Relaxed crystal structures

Sc2Zr5O13 (R3), relaxed in r2SCAN:
{"group": "R3", "cell": {"a": 9.57, "c": 17.37}, "sites": [["Sc", "3a", 0, 0, 0], ["Sc", "9b", 0.0394, 0.2648, 0.6652], ["Zr", "3a", 0, 0, 0.4978], ["Zr", "9b", 0.0356, 0.2266, 0.1703], ["Zr", "9b", 0.1041, 0.705, 0.9905], ["Zr", "9b", 0.1473, 0.7061, 0.4848], ["O", "3a", 0, 0, 0.1358], ["O", "3a", 0, 0, 0.8488], ["O", "9b", 0.0168, 0.8189, 0.4358], ["O", "9b", 0.0245, 0.1953, 0.2945], ["O", "9b", 0.0386, 0.2509, 0.791], ["O", "9b", 0.0728, 0.2387, 0.045], ["O", "9b", 0.1173, 0.7013, 0.8643], ["O", "9b", 0.1468, 0.4659, 0.2189], ["O", "9b", 0.1572, 0.6925, 0.3604], ["O", "9b", 0.1671, 0.7324, 0.6123]]}

Sc2Zr5O13 (R3), relaxed in PBEsol:
{"group": "R3", "cell": {"a": 9.521, "c": 17.292}, "sites": [["Sc", "3a", 0, 0, 0], ["Sc", "9b", 0.0394, 0.2655, 0.6648], ["Zr", "3a", 0, 0, 0.4975], ["Zr", "9b", 0.0351, 0.2264, 0.17], ["Zr", "9b", 0.1036, 0.7046, 0.9899], ["Zr", "9b", 0.147, 0.7056, 0.4841], ["O", "3a", 0, 0, 0.1342], ["O", "3a", 0, 0, 0.8494], ["O", "9b", 0.0167, 0.8185, 0.4356], ["O", "9b", 0.0249, 0.195, 0.2942], ["O", "9b", 0.0391, 0.2504, 0.7903], ["O", "9b", 0.0725, 0.2392, 0.0444], ["O", "9b", 0.1184, 0.7019, 0.8638], ["O", "9b", 0.1461, 0.4652, 0.2183], ["O", "9b", 0.1578, 0.6928, 0.3597], ["O", "9b", 0.1668, 0.7325, 0.6119]]}

La2ZrO5 (C2/c), relaxed in r2SCAN:
{"group": "C2/c", "cell": {"a": 11.776, "b": 5.634, "c": 7.904, "beta": 110.48}, "sites": [["Zr", "4a", 0, 0, 0], ["La", "8f", 0.1712, 0.5268, 0.3323], ["O", "4e", 0, 0.8604, 0.25], ["O", "8f", 0.1486, 0.2416, 0.1038], ["O", "8f", 0.1368, 0.7524, 0.0338]]}

Ba2Zr7O16 (R-3), relaxed in r2SCAN:
{"group": "R-3", "cell": {"a": 6.479, "c": 27.197}, "sites": [["Ba", "6c", 0, 0, 0.3337], ["Zr", "3a", 0, 0, 0], ["Zr", "18f", 0.0021, 0.3689, 0.8837], ["O", "6c", 0, 0, 0.2342], ["O", "6c", 0, 0, 0.4315], ["O", "18f", 0.0054, 0.2693, 0.9551], ["O", "18f", 0.0132, 0.2889, 0.1374]]}

Ca2Zr7O16 (R-3), relaxed in r2SCAN:
{"group": "R-3", "cell": {"a": 6.368, "c": 26.515}, "sites": [["Ca", "6c", 0, 0, 0.3332], ["Zr", "3a", 0, 0, 0], ["Zr", "18f", 0.001, 0.3734, 0.8862], ["O", "6c", 0, 0, 0.2386], ["O", "6c", 0, 0, 0.4249], ["O", "18f", 0.0086, 0.2902, 0.9599], ["O", "18f", 0.0142, 0.2907, 0.1361]]}

Zr3GeO8 (I-42m), relaxed in PBEsol:
{"group": "I-42m", "cell": {"a": 5, "c": 10.429}, "sites": [["Zr", "2a", 0, 0, 0], ["Zr", "4d", 0, 0.5, 0.25], ["Ge", "2b", 0, 0, 0.5], ["O", "8i", 0.1973, 0.1973, 0.1588], ["O", "8i", 0.2146, 0.2146, 0.4098]]}
